Relaxed point defects in Pb5ZrHf4O15 (R3m)

Each is one defect in a periodic cell, named by the atoms that it adds and removes. Nearby atoms may have rearranged, and its site needn't be the most stable one. Unless it was free, the lattice is the bulk crystal's, which may come from another functional.

One O vacancy (Hf12O44Pb15Zr3), relaxed in r2SCAN:
74
Lattice="8.7964 5.0786 0 0 -10.1573 0 -11.7286 -6.7715 -12.1407" pbc="T T T"
Zr -2.933 -1.868 -12.024
Zr -8.847 -11.86 -11.938
Zr -5.815 -6.781 -11.937
O -7.235 -12.705 -10.991
O -8.834 -10.043 -10.992
O -7.428 -7.622 -10.99
O -5.822 -4.967 -10.989
O -10.311 -12.753 -10.874
O -4.447 -12.655 -10.89
O -4.358 -7.683 -10.871
O -10.214 -7.571 -10.886
Pb -5.747 -10.258 -10.42
Pb -8.925 -5.186 -10.426
Pb -2.933 -5.02 -10.341
Hf -5.898 -13.552 -9.534
Hf -8.763 -8.473 -9.534
Hf -2.934 -8.373 -9.475
O -4.396 -9.456 -8.564
O -1.46 -9.443 -8.567
O -4.335 -4.278 -8.551
O -1.523 -4.292 -8.556
O -7.411 -14.416 -8.528
O -5.898 -11.776 -8.543
O -7.24 -9.333 -8.536
O -2.941 -6.684 -8.491
O 0.027 -1.619 -8.54
Pb -2.934 -11.761 -7.983
Pb -5.914 -6.714 -7.944
Pb 0.045 -6.717 -7.939
Hf -5.86 -10.139 -7.122
Hf -0.006 -10.131 -7.125
Hf -2.929 -5.037 -7.081
O -4.341 -11.049 -6.118
O -1.54 -11.016 -6.118
O -5.837 -8.365 -6.142
O -0.026 -8.365 -6.13
O 1.407 -5.964 -6.129
O -4.476 -5.924 -6.112
O -1.389 -5.937 -6.117
O -2.914 -3.29 -6.1
O 1.517 -0.88 -6.123
Pb -2.934 -8.441 -5.529
Pb 2.951 -8.42 -5.539
Pb -0.013 -3.346 -5.536
Hf -2.927 -11.84 -4.693
Hf -0.004 -6.762 -4.678
Hf 2.934 -1.685 -4.69
O -2.94 -10.069 -3.691
O -1.552 -7.642 -3.713
O 1.552 -7.642 -3.721
O 0 -4.971 -3.727
O 1.39 -2.559 -3.708
O 4.457 -2.577 -3.701
O -1.378 -2.542 -3.7
O 2.921 0.078 -3.683
O 4.342 2.492 -3.703
Pb 0.01 -0.052 -3.155
Pb -2.946 -5.06 -3.08
Pb 2.944 -5.06 -3.083
Hf 0.002 -3.45 -2.269
Hf 5.878 -3.393 -2.275
Hf 2.92 1.686 -2.28
O 1.387 -9.334 -1.28
O 3.021 -6.697 -1.258
O 7.406 -4.263 -1.28
O 1.573 -4.234 -1.285
O 4.318 -4.208 -1.266
O 0.011 -1.632 -1.308
O 5.772 -1.619 -1.256
O 7.226 0.845 -1.285
O 4.477 0.872 -1.265
Pb 5.686 -6.866 -0.719
Pb 3.11 -1.788 -0.723
Pb 0.003 -7.186 -0.534
